Relaxed structures from a DFT study of B on Si's site at the single Shockley stacking fault (3,1) on (0001) in SiC (P63mc); 4H polytype

They can include metastable forms, forms that only their symmetry keeps from distorting, and reference structures, such as a clean host or a free molecule. Many lattices were held, and may come from another functional. Learned potentials proposed many of the starting structures, and made any amorphous part.

A periodic cell with the fault and a point defect at one site (1 B, 144 C and 143 Si atoms, charge -1), relaxed in r2SCAN:
288
Lattice="9.2277 -5.3276 0 0 10.6552 0 -1.538 -0.8879 30.2142" pbc="T T T"
C 4.616 -2.663 1.891
C 7.692 -2.663 1.89
C 0.002 0.001 1.891
C 3.078 0.001 1.891
C 6.154 0.001 1.891
C 1.54 2.665 1.891
C 4.616 2.665 1.891
C 7.692 2.665 1.891
C 0.002 5.329 1.891
C 3.078 5.328 1.891
C 6.154 5.328 1.891
C 1.54 7.992 1.89
Si 7.692 -4.439 2.513
Si 3.078 -1.775 2.513
Si 6.154 -1.775 2.513
Si 1.54 0.889 2.514
Si 4.616 0.889 2.513
Si 7.692 0.889 2.514
Si 0.002 3.553 2.513
Si 3.078 3.553 2.514
Si 6.154 3.552 2.514
Si 1.54 6.217 2.513
Si 4.616 6.216 2.514
Si 0.002 8.88 2.513
C 7.691 -4.439 4.403
C 3.077 -1.775 4.403
C 6.154 -1.775 4.403
C 1.539 0.889 4.403
C 4.616 0.889 4.403
C 7.691 0.888 4.404
C 0.002 3.552 4.403
C 3.078 3.553 4.403
C 6.153 3.552 4.404
C 1.54 6.216 4.403
C 4.615 6.216 4.404
C 0.002 8.88 4.403
Si 6.153 -3.551 5.036
Si 1.539 -0.887 5.035
Si 4.615 -0.887 5.035
Si 7.691 -0.887 5.036
Si 0.001 1.776 5.036
Si 3.077 1.776 5.035
Si 6.153 1.776 5.036
Si 1.539 4.44 5.035
Si 4.615 4.44 5.036
Si 7.691 4.44 5.035
Si 0.001 7.104 5.035
Si 3.077 7.104 5.036
C 6.152 -3.552 6.929
C 1.539 -0.888 6.929
C 4.614 -0.888 6.929
C 7.69 -0.888 6.93
C 0.001 1.776 6.93
C 3.077 1.776 6.929
C 6.152 1.776 6.93
C 1.538 4.439 6.929
C 4.615 4.44 6.93
C 7.69 4.44 6.929
C 0.001 7.103 6.929
C 3.076 7.103 6.93
Si 7.69 -4.44 7.557
Si 3.076 -1.776 7.557
Si 6.152 -1.776 7.557
Si 1.539 0.888 7.556
Si 4.614 0.888 7.557
Si 7.69 0.888 7.557
Si 0 3.552 7.557
Si 3.076 3.552 7.556
Si 6.152 3.552 7.557
Si 1.538 6.215 7.557
Si 4.614 6.215 7.557
Si 0 8.879 7.557
C 7.69 -4.44 9.443
C 3.076 -1.777 9.443
C 6.152 -1.777 9.443
C 1.538 0.887 9.442
C 4.614 0.888 9.442
C 7.69 0.888 9.443
C 0 3.551 9.443
C 3.076 3.551 9.442
C 6.152 3.551 9.443
C 1.538 6.215 9.443
C 4.614 6.215 9.443
C 0 8.879 9.442
Si 4.614 -2.664 10.08
Si 7.69 -2.664 10.079
Si 0 -0.001 10.079
Si 3.076 0 10.079
Si 6.152 -0.001 10.079
Si 1.538 2.663 10.079
Si 4.614 2.664 10.078
Si 7.69 2.663 10.079
Si 0 5.327 10.079
Si 3.076 5.327 10.079
Si 6.152 5.327 10.079
Si 1.538 7.991 10.079
C 4.614 -2.665 11.97
C 7.689 -2.664 11.97
C 0 -0.001 11.969
C 3.076 0 11.969
C 6.152 0 11.969
C 1.538 2.663 11.969
C 4.614 2.664 11.968
C 7.69 2.664 11.97
C 0 5.327 11.97
C 3.076 5.327 11.969
C 6.152 5.327 11.97
C 1.538 7.99 11.97
Si 7.691 -4.44 12.602
Si 3.076 -1.776 12.601
Si 6.151 -1.776 12.602
Si 1.538 0.887 12.6
Si 4.614 0.888 12.6
Si 7.689 0.888 12.602
Si 0 3.551 12.601
Si 3.076 3.551 12.601
Si 6.152 3.551 12.601
Si 1.538 6.214 12.602
Si 4.614 6.214 12.602
Si 0.001 8.879 12.602
C 7.691 -4.439 14.485
C 3.076 -1.776 14.484
C 6.15 -1.776 14.485
C 1.538 0.888 14.481
C 4.614 0.888 14.481
C 7.688 0.888 14.485
C 0 3.551 14.484
C 3.076 3.551 14.481
C 6.152 3.551 14.484
C 1.538 6.212 14.485
C 4.614 6.213 14.485
C 0.002 8.879 14.486
Si 6.152 -3.552 15.117
Si 1.541 -0.885 15.121
Si 4.611 -0.885 15.121
Si 7.69 -0.889 15.116
Si 0.004 1.776 15.121
Si 3.076 1.775 15.116
Si 6.148 1.776 15.121
Si 1.539 4.434 15.121
Si 4.613 4.435 15.122
Si 7.69 4.439 15.116
Si 0 7.103 15.117
Si 3.076 7.103 15.116
C 6.152 -3.552 17
C 1.544 -0.882 17.003
C 4.609 -0.882 17.003
C 7.691 -0.889 16.997
C 0.008 1.777 17.003
C 3.076 1.775 16.983
C 6.144 1.777 17.003
C 1.541 4.431 17.003
C 4.611 4.431 17.003
C 7.689 4.438 16.996
C 0 7.103 16.999
C 3.076 7.104 16.997
Si 4.612 -2.657 17.633
Si 7.696 -2.667 17.632
Si 0.001 0 17.633
Si 6.151 0 17.633
Si 7.683 2.661 17.632
Si 0.006 5.322 17.632
Si 3.076 5.326 17.633
Si 6.147 5.322 17.632
Si 1.54 7.998 17.632
Si 3.076 0.027 17.669
Si 1.562 2.649 17.669
Si 4.59 2.649 17.669
C 7.706 -2.67 19.519
C 4.61 -2.647 19.519
C -0.004 -0.003 19.517
C 6.156 -0.003 19.517
C 7.673 2.657 19.519
C 0.013 5.315 19.519
C 3.076 5.332 19.518
C 6.139 5.315 19.519
C 1.541 8.008 19.519
C 3.076 0.113 19.556
C 1.636 2.606 19.556
C 4.515 2.606 19.557
Si 6.152 -3.553 20.14
Si 7.693 -0.891 20.141
Si 1.562 -0.847 20.139
Si 4.589 -0.847 20.139
Si 0.048 1.775 20.139
Si 6.104 1.775 20.139
Si 1.562 4.397 20.139
Si 4.59 4.397 20.139
Si 7.687 4.437 20.141
Si 0 7.102 20.14
Si 3.076 7.106 20.141
B 3.076 1.775 20.151
C 3.076 1.775 21.925
C 6.151 -3.552 22.034
C 1.536 -0.887 22.034
C 4.614 -0.886 22.034
C 7.691 -0.89 22.036
C 0.001 1.773 22.034
C 6.15 1.772 22.034
C 1.54 4.438 22.034
C 4.611 4.438 22.034
C 7.687 4.438 22.036
C -0.001 7.103 22.034
C 3.075 7.104 22.036
Si 4.613 -2.658 22.648
Si 7.695 -2.668 22.648
Si 0.001 0 22.649
Si 3.075 0.031 22.615
Si 6.149 0 22.649
Si 1.565 2.647 22.615
Si 4.586 2.647 22.615
Si 7.684 2.66 22.648
Si 0.005 5.324 22.648
Si 3.075 5.324 22.649
Si 6.146 5.324 22.648
Si 1.537 7.997 22.648
C 4.614 -2.663 24.543
C 7.69 -2.666 24.543
C -0.001 -0.001 24.544
C 3.076 0.006 24.528
C 6.152 -0.001 24.544
C 1.544 2.66 24.528
C 4.608 2.66 24.528
C 7.688 2.662 24.543
C 0.001 5.327 24.543
C 3.076 5.328 24.544
C 6.15 5.327 24.543
C 1.537 7.992 24.543
Si 7.689 -4.442 25.167
Si 3.076 -1.769 25.159
Si 6.153 -1.776 25.167
Si 1.541 0.889 25.16
Si 4.611 0.889 25.16
Si 7.69 0.886 25.167
Si 0.007 3.547 25.159
Si 3.076 3.548 25.16
Si 6.145 3.547 25.159
Si 1.539 6.216 25.167
Si 4.613 6.216 25.167
Si -0.002 8.879 25.167
C 7.69 -4.44 27.067
C 3.077 -1.773 27.063
C 6.153 -1.776 27.068
C 1.539 0.888 27.065
C 4.614 0.888 27.065
C 7.691 0.887 27.068
C 0.003 3.551 27.063
C 3.077 3.552 27.065
C 6.151 3.551 27.063
C 1.539 6.216 27.068
C 4.614 6.216 27.068
C 0 8.879 27.068
Si 4.614 -2.662 27.684
Si 7.692 -2.664 27.684
Si 0.002 0.001 27.684
Si 3.077 0.001 27.684
Si 6.152 0 27.684
Si 1.54 2.664 27.684
Si 4.614 2.664 27.684
Si 7.689 2.664 27.684
Si 0.002 5.327 27.684
Si 3.077 5.327 27.685
Si 6.152 5.327 27.684
Si 1.539 7.993 27.684
C 4.615 -2.663 29.579
C 7.692 -2.663 29.579
C 0.002 0.001 29.579
C 3.078 0.001 29.579
C 6.154 0.001 29.579
C 1.54 2.665 29.579
C 4.615 2.665 29.579
C 7.691 2.665 29.579
C 0.002 5.328 29.579
C 3.078 5.328 29.579
C 6.153 5.328 29.579
C 1.54 7.993 29.579
Si 3.078 -3.551 30.207
Si 6.154 -3.551 30.206
Si -1.536 -0.887 30.207
Si 1.54 -0.887 30.207
Si 4.616 -0.887 30.207
Si 0.002 1.777 30.207
Si 3.078 1.777 30.207
Si 6.153 1.777 30.207
Si -1.536 4.441 30.207
Si 1.54 4.44 30.207
Si 4.616 4.44 30.207
Si 0.002 7.104 30.206

A periodic cell with the fault and a point defect at one site (1 B, 144 C and 143 Si atoms, charge -1), relaxed in r2SCAN:
288
Lattice="9.2277 -5.3276 0 0 10.6552 0 -1.538 -0.8879 30.2142" pbc="T T T"
Si 4.609 -2.659 0.011
Si 7.691 -2.665 0.013
Si 0.025 0.014 0.049
Si 3.052 0.014 0.049
Si 6.145 0.002 0.011
Si 1.538 2.636 0.049
Si 4.613 2.663 0.013
Si 7.695 2.669 0.012
Si 0.002 5.321 0.012
Si 3.074 5.321 0.012
Si 6.158 5.33 0.012
Si 1.538 7.993 0.013
C 4.602 -2.653 1.899
C 7.687 -2.662 1.899
C 6.136 0.005 1.899
C 0.099 0.057 1.937
C 2.977 0.057 1.937
C 1.538 2.55 1.937
C 4.616 2.665 1.899
C 7.702 2.675 1.899
C 0.004 5.312 1.899
C 3.072 5.312 1.899
C 6.168 5.333 1.899
C 1.538 7.989 1.899
Si 7.738 -4.443 2.514
Si 6.15 -1.775 2.515
Si 3.055 -1.733 2.514
B 1.538 0.888 2.528
Si 4.566 0.885 2.514
Si 7.69 0.888 2.515
Si 0.027 3.512 2.514
Si 3.049 3.512 2.514
Si 6.154 3.553 2.516
Si 1.538 6.214 2.515
Si 4.614 6.216 2.515
Si 0.021 8.923 2.514
C 1.538 0.888 4.293
C 7.691 -4.44 4.404
C 3.074 -1.775 4.404
C 6.151 -1.776 4.404
C 4.612 0.888 4.404
C 7.689 0.888 4.404
C 0 3.55 4.403
C 3.075 3.55 4.404
C 6.152 3.552 4.405
C 1.537 6.214 4.404
C 4.613 6.215 4.404
C 0.001 8.88 4.404
Si 6.156 -3.554 5.024
Si 1.538 -0.856 4.993
Si 4.61 -0.886 5.024
Si 7.693 -0.892 5.024
Si 0.027 1.759 4.993
Si 3.048 1.759 4.993
Si 6.146 1.774 5.024
Si 1.537 4.435 5.024
Si 4.609 4.436 5.024
Si 7.693 4.441 5.024
Si 0.001 7.108 5.024
Si 3.074 7.108 5.024
C 6.152 -3.552 6.924
C 1.537 -0.882 6.911
C 4.613 -0.889 6.924
C 7.689 -0.889 6.924
C 0.005 1.772 6.91
C 3.069 1.772 6.911
C 6.15 1.775 6.924
C 1.537 4.439 6.924
C 4.612 4.438 6.924
C 7.688 4.439 6.924
C -0.001 7.103 6.924
C 3.075 7.103 6.924
Si 7.694 -4.439 7.534
Si 3.071 -1.773 7.534
Si 6.151 -1.776 7.54
Si 1.537 0.887 7.535
Si 4.608 0.889 7.534
Si 7.689 0.887 7.54
Si 0.001 3.545 7.534
Si 3.074 3.545 7.534
Si 6.151 3.551 7.54
Si 1.537 6.214 7.54
Si 4.613 6.215 7.54
Si 0.003 8.882 7.534
C 7.691 -4.439 9.432
C 3.074 -1.775 9.432
C 6.151 -1.776 9.435
C 1.538 0.887 9.434
C 4.612 0.889 9.432
C 7.689 0.887 9.435
C 0 3.55 9.432
C 3.075 3.55 9.433
C 6.152 3.552 9.435
C 1.537 6.214 9.435
C 4.614 6.215 9.435
C 0.001 8.879 9.432
Si 4.612 -2.663 10.059
Si 7.69 -2.664 10.06
Si 0.001 0 10.059
Si 3.075 0 10.059
Si 6.15 0.001 10.059
Si 1.538 2.663 10.059
Si 4.613 2.664 10.06
Si 7.691 2.664 10.059
Si 0 5.326 10.059
Si 3.076 5.326 10.059
Si 6.153 5.328 10.059
Si 1.538 7.991 10.059
C 4.614 -2.663 11.959
C 7.69 -2.663 11.96
C 0.001 0 11.96
C 3.076 0 11.96
C 6.152 0.001 11.96
C 1.538 2.664 11.96
C 4.614 2.664 11.96
C 7.691 2.664 11.96
C 0 5.327 11.96
C 3.077 5.327 11.96
C 6.153 5.328 11.96
C 1.538 7.992 11.96
Si 7.691 -4.439 12.58
Si 3.076 -1.776 12.581
Si 6.152 -1.775 12.58
Si 1.538 0.888 12.58
Si 4.614 0.889 12.581
Si 7.69 0.888 12.58
Si 0.001 3.552 12.581
Si 3.076 3.552 12.581
Si 6.153 3.552 12.58
Si 1.538 6.215 12.58
Si 4.614 6.216 12.58
Si 0.001 8.88 12.581
C 7.691 -4.439 14.474
C 3.077 -1.775 14.474
C 6.153 -1.775 14.473
C 1.539 0.889 14.474
C 4.615 0.889 14.474
C 7.691 0.889 14.473
C 0.001 3.552 14.474
C 3.077 3.553 14.474
C 6.153 3.553 14.474
C 1.539 6.216 14.473
C 4.615 6.217 14.473
C 0.001 8.88 14.474
Si 6.153 -3.551 15.098
Si 1.539 -0.887 15.098
Si 4.615 -0.887 15.099
Si 7.691 -0.887 15.098
Si 0.001 1.776 15.098
Si 3.077 1.777 15.099
Si 6.153 1.777 15.099
Si 1.539 4.44 15.099
Si 4.615 4.441 15.098
Si 7.691 4.441 15.098
Si 0.001 7.104 15.098
Si 3.077 7.104 15.098
C 6.152 -3.551 16.989
C 1.539 -0.887 16.989
C 4.615 -0.887 16.989
C 7.69 -0.887 16.989
C 0.001 1.776 16.989
C 3.077 1.777 16.99
C 6.152 1.777 16.989
C 1.539 4.44 16.989
C 4.615 4.441 16.989
C 7.69 4.44 16.989
C 0.001 7.104 16.989
C 3.077 7.104 16.989
Si 4.614 -2.663 17.621
Si 7.691 -2.663 17.621
Si 0.001 0 17.621
Si 3.077 0.001 17.621
Si 6.153 0.001 17.621
Si 1.539 2.664 17.621
Si 4.615 2.665 17.621
Si 7.691 2.664 17.621
Si 0.001 5.328 17.621
Si 3.077 5.329 17.621
Si 6.153 5.329 17.621
Si 1.539 7.992 17.621
C 4.614 -2.663 19.514
C 7.69 -2.663 19.514
C 0 0.001 19.514
C 3.077 0.001 19.514
C 6.152 0.001 19.515
C 1.538 2.665 19.514
C 4.615 2.665 19.514
C 7.69 2.664 19.514
C 0 5.328 19.514
C 3.076 5.328 19.514
C 6.152 5.328 19.514
C 1.539 7.992 19.514
Si 6.152 -3.551 20.147
Si 1.538 -0.887 20.147
Si 4.614 -0.887 20.148
Si 7.69 -0.887 20.147
Si 0 1.777 20.147
Si 3.077 1.777 20.147
Si 6.152 1.777 20.148
Si 1.538 4.44 20.147
Si 4.614 4.44 20.147
Si 7.69 4.44 20.147
Si 0 7.104 20.147
Si 3.076 7.104 20.148
C 6.152 -3.551 22.038
C 1.538 -0.887 22.038
C 4.614 -0.887 22.039
C 7.69 -0.887 22.039
C 0 1.777 22.038
C 3.076 1.777 22.039
C 6.152 1.776 22.039
C 1.538 4.441 22.039
C 4.614 4.44 22.039
C 7.69 4.44 22.038
C 0 7.104 22.038
C 3.076 7.104 22.039
Si 4.614 -2.663 22.669
Si 7.69 -2.663 22.669
Si 0 0.001 22.668
Si 3.076 0.001 22.669
Si 6.152 0 22.67
Si 1.538 2.665 22.669
Si 4.614 2.664 22.669
Si 7.69 2.664 22.668
Si 0 5.328 22.67
Si 3.076 5.328 22.67
Si 6.152 5.328 22.669
Si 1.538 7.992 22.668
C 4.614 -2.663 24.553
C 7.69 -2.663 24.551
C 0 0.001 24.551
C 3.076 0.001 24.552
C 6.152 0.001 24.553
C 1.538 2.665 24.551
C 4.614 2.664 24.553
C 7.69 2.664 24.551
C 0 5.329 24.553
C 3.076 5.328 24.553
C 6.152 5.328 24.551
C 1.538 7.992 24.551
Si 7.69 -4.439 25.19
Si 3.076 -1.775 25.191
Si 6.153 -1.776 25.192
Si 1.538 0.889 25.19
Si 4.613 0.888 25.191
Si 7.69 0.889 25.191
Si 0 3.552 25.191
Si 3.075 3.552 25.192
Si 6.152 3.553 25.191
Si 1.539 6.217 25.191
Si 4.615 6.216 25.191
Si 0 8.88 25.19
C 7.691 -4.439 27.076
C 3.076 -1.775 27.079
C 6.154 -1.776 27.081
C 1.537 0.889 27.076
C 4.612 0.887 27.08
C 7.689 0.89 27.08
C 0 3.552 27.079
C 3.074 3.552 27.081
C 6.153 3.552 27.079
C 1.538 6.218 27.08
C 4.616 6.215 27.08
C 0 8.881 27.076
Si 4.614 -2.663 27.71
Si 7.693 -2.667 27.716
Si 0 0 27.711
Si 3.071 0 27.715
Si 6.152 0 27.711
Si 1.535 2.661 27.716
Si 4.614 2.664 27.71
Si 7.691 2.668 27.715
Si 0 5.329 27.71
Si 3.076 5.329 27.711
Si 6.157 5.327 27.715
Si 1.537 7.996 27.715
C 4.613 -2.663 29.59
C 7.695 -2.67 29.597
C 0 0 29.576
C 3.068 -0.001 29.596
C 6.152 0 29.593
C 1.533 2.658 29.597
C 4.615 2.665 29.59
C 7.693 2.672 29.596
C 0 5.327 29.59
C 3.076 5.328 29.592
C 6.16 5.326 29.596
C 1.535 8 29.596

A periodic cell with the fault and a point defect at one site (1 B, 144 C and 143 Si atoms, charge -1), relaxed in r2SCAN:
288
Lattice="9.2277 -5.3276 0 0 10.6552 0 -1.538 -0.8879 30.2142" pbc="T T T"
Si 4.617 -2.665 -0.002
Si 7.714 -2.704 -0.003
B 0.001 0 -0.003
Si 3.029 0.001 -0.003
Si 6.152 0 -0.001
Si 1.515 2.624 -0.003
Si 4.612 2.663 -0.002
Si 0 5.331 -0.002
Si 3.076 5.329 -0.001
Si 1.515 8.033 -0.003
C 0.001 0.001 1.779
C 4.616 -2.664 1.893
C 7.693 -2.663 1.892
C 3.075 -0.002 1.893
C 6.152 0 1.893
C 1.536 2.665 1.892
C 4.613 2.664 1.893
C 7.689 2.667 1.892
C 0 5.33 1.893
C 3.076 5.328 1.893
C 6.154 5.326 1.892
C 1.54 7.995 1.892
Si 7.718 -4.456 2.471
Si 3.075 -1.774 2.506
Si 6.157 -1.779 2.505
Si 1.51 0.872 2.471
Si 4.609 0.886 2.505
Si 7.69 0.894 2.505
Si 3.071 3.549 2.505
Si 0 3.55 2.506
Si 6.154 3.553 2.506
Si 1.538 6.222 2.505
Si 4.619 6.213 2.505
Si 0 8.912 2.471
C 7.696 -4.443 4.384
C 3.076 -1.776 4.401
C 6.153 -1.776 4.4
C 1.532 0.885 4.385
C 4.612 0.887 4.4
C 7.689 0.889 4.4
C 0 3.553 4.401
C 3.074 3.552 4.4
C 6.15 3.551 4.401
C 1.538 6.217 4.399
C 4.614 6.214 4.399
C 0 8.886 4.384
Si 6.158 -3.556 5.015
Si 1.534 -0.886 5.017
Si 4.614 -0.89 5.023
Si 7.69 -0.887 5.023
Si 0 1.772 5.016
Si 3.069 1.772 5.015
Si 6.15 1.776 5.023
Si 1.536 4.441 5.023
Si 4.613 4.438 5.023
Si 7.692 4.441 5.016
Si -0.001 7.111 5.015
Si 3.077 7.104 5.023
C 6.153 -3.553 6.92
C 1.537 -0.888 6.921
C 4.614 -0.889 6.924
C 7.69 -0.888 6.924
C -0.001 1.775 6.921
C 3.073 1.774 6.92
C 6.151 1.775 6.924
C 1.537 4.44 6.924
C 4.613 4.439 6.924
C 7.689 4.44 6.921
C -0.001 7.106 6.92
C 3.076 7.103 6.924
Si 7.69 -4.44 7.54
Si 3.075 -1.776 7.541
Si 6.152 -1.777 7.54
Si 1.536 0.887 7.54
Si 4.612 0.888 7.54
Si 7.69 0.889 7.54
Si 0 3.551 7.541
Si 3.075 3.551 7.54
Si 6.152 3.552 7.541
Si 1.537 6.217 7.54
Si 4.615 6.215 7.54
Si -0.001 8.88 7.54
C 7.69 -4.44 9.435
C 3.076 -1.776 9.435
C 6.152 -1.776 9.435
C 1.538 0.888 9.435
C 4.614 0.888 9.435
C 7.69 0.888 9.435
C 0 3.552 9.435
C 3.076 3.552 9.435
C 6.152 3.552 9.435
C 1.538 6.216 9.435
C 4.615 6.216 9.435
C 0 8.88 9.435
Si 4.614 -2.663 10.063
Si 7.69 -2.664 10.063
Si 0 0 10.063
Si 3.076 0 10.063
Si 6.152 0 10.062
Si 1.538 2.664 10.063
Si 4.614 2.664 10.063
Si 7.69 2.664 10.063
Si 0 5.328 10.063
Si 3.076 5.328 10.062
Si 6.152 5.328 10.063
Si 1.538 7.992 10.063
C 4.615 -2.663 11.962
C 7.691 -2.663 11.962
C 0.001 0 11.962
C 3.077 0.001 11.962
C 6.153 0.001 11.961
C 1.539 2.664 11.962
C 4.615 2.664 11.962
C 7.691 2.664 11.962
C 0.001 5.328 11.962
C 3.077 5.328 11.961
C 6.153 5.328 11.962
C 1.539 7.992 11.962
Si 7.691 -4.439 12.585
Si 3.077 -1.775 12.585
Si 6.153 -1.775 12.585
Si 1.539 0.889 12.585
Si 4.615 0.889 12.585
Si 7.691 0.888 12.585
Si 0.001 3.552 12.585
Si 3.077 3.553 12.585
Si 6.153 3.552 12.585
Si 1.539 6.216 12.584
Si 4.615 6.216 12.585
Si 0.001 8.88 12.585
C 7.691 -4.439 14.475
C 3.077 -1.775 14.476
C 6.153 -1.775 14.476
C 1.54 0.889 14.476
C 4.615 0.889 14.476
C 7.691 0.889 14.476
C 0.002 3.552 14.476
C 3.077 3.553 14.476
C 6.153 3.552 14.476
C 1.54 6.216 14.475
C 4.615 6.216 14.476
C 0.002 8.88 14.476
Si 6.153 -3.551 15.102
Si 1.539 -0.887 15.103
Si 4.615 -0.887 15.103
Si 7.691 -0.887 15.103
Si 0.001 1.776 15.102
Si 3.077 1.777 15.103
Si 6.153 1.777 15.103
Si 1.539 4.441 15.103
Si 4.615 4.44 15.103
Si 7.691 4.44 15.102
Si 0.002 7.104 15.102
Si 3.077 7.104 15.102
C 6.153 -3.551 16.991
C 1.539 -0.887 16.991
C 4.615 -0.887 16.991
C 7.691 -0.887 16.991
C 0.002 1.777 16.991
C 3.077 1.777 16.991
C 6.153 1.776 16.991
C 1.539 4.44 16.991
C 4.615 4.44 16.991
C 7.691 4.44 16.991
C 0.001 7.104 16.991
C 3.077 7.104 16.991
Si 4.615 -2.663 17.625
Si 7.691 -2.663 17.625
Si 0.001 0.001 17.625
Si 3.077 0.001 17.625
Si 6.153 0.001 17.625
Si 1.539 2.665 17.625
Si 4.615 2.665 17.625
Si 7.691 2.664 17.625
Si 0.001 5.328 17.625
Si 3.077 5.328 17.625
Si 6.153 5.328 17.624
Si 1.539 7.992 17.625
C 4.615 -2.663 19.517
C 7.69 -2.663 19.516
C 0.001 0.001 19.516
C 3.077 0.001 19.517
C 6.152 0 19.517
C 1.539 2.665 19.517
C 4.614 2.664 19.516
C 7.691 2.664 19.516
C 0.001 5.328 19.517
C 3.076 5.328 19.517
C 6.153 5.328 19.516
C 1.539 7.992 19.516
Si 6.152 -3.551 20.151
Si 1.539 -0.887 20.151
Si 4.614 -0.887 20.153
Si 7.69 -0.887 20.152
Si 0.001 1.776 20.151
Si 3.076 1.776 20.152
Si 6.152 1.776 20.151
Si 1.539 4.44 20.153
Si 4.615 4.44 20.151
Si 7.69 4.44 20.151
Si 0.001 7.104 20.151
Si 3.077 7.104 20.152
C 6.152 -3.552 22.04
C 1.538 -0.888 22.04
C 4.614 -0.888 22.043
C 7.69 -0.887 22.041
C 0 1.776 22.04
C 3.076 1.776 22.041
C 6.152 1.776 22.04
C 1.538 4.44 22.043
C 4.614 4.44 22.04
C 7.69 4.44 22.04
C 0 7.104 22.04
C 3.076 7.104 22.041
Si 4.615 -2.665 22.674
Si 7.69 -2.664 22.673
Si 0 0 22.673
Si 3.075 0.001 22.674
Si 6.153 0.001 22.674
Si 1.538 2.663 22.674
Si 4.614 2.664 22.673
Si 7.69 2.665 22.673
Si -0.001 5.329 22.674
Si 3.077 5.328 22.674
Si 6.152 5.328 22.673
Si 1.538 7.992 22.673
C 4.615 -2.665 24.556
C 7.69 -2.663 24.554
C -0.002 0 24.553
C 3.073 0.001 24.556
C 6.153 0.003 24.556
C 1.537 2.662 24.556
C 4.614 2.665 24.554
C 7.69 2.666 24.553
C -0.001 5.33 24.556
C 3.079 5.328 24.556
C 6.153 5.328 24.553
C 1.538 7.992 24.554
Si 7.69 -4.441 25.196
Si 3.077 -1.777 25.192
Si 6.153 -1.774 25.192
Si 1.532 0.885 25.2
Si 4.613 0.889 25.192
Si 7.69 0.896 25.2
Si -0.001 3.554 25.192
Si 3.076 3.551 25.192
Si 6.154 3.554 25.196
Si 1.54 6.216 25.192
Si 4.62 6.213 25.2
Si -0.002 8.881 25.196
C 7.69 -4.44 27.079
C 3.078 -1.778 27.079
C 6.153 -1.772 27.079
C 1.526 0.882 27.09
C 4.611 0.888 27.079
C 7.69 0.903 27.09
C -0.001 3.556 27.079
C 3.074 3.55 27.079
C 6.153 3.553 27.078
C 1.541 6.216 27.079
C 4.626 6.209 27.09
C 0 8.881 27.078
Si 4.618 -2.668 27.709
Si 7.69 -2.666 27.707
Si -0.021 -0.011 27.748
Si 3.07 -0.001 27.709
Si 6.154 0.006 27.709
Si 1.534 2.66 27.709
Si 4.617 2.666 27.707
Si 7.69 2.689 27.748
Si -0.002 5.334 27.709
Si 3.082 5.327 27.709
Si 6.173 5.316 27.748
Si 1.536 7.994 27.707
C 4.627 -2.674 29.59
C 7.69 -2.66 29.587
C -0.095 -0.054 29.626
C 3.061 -0.005 29.59
C 6.155 0.017 29.59
C 1.526 2.654 29.59
C 4.612 2.663 29.586
C 7.69 2.775 29.626
C -0.002 5.345 29.59
C 3.092 5.323 29.59
C 6.248 5.273 29.626
C 1.541 7.991 29.586
Si 6.176 1.817 30.211
Si 4.661 4.441 30.211
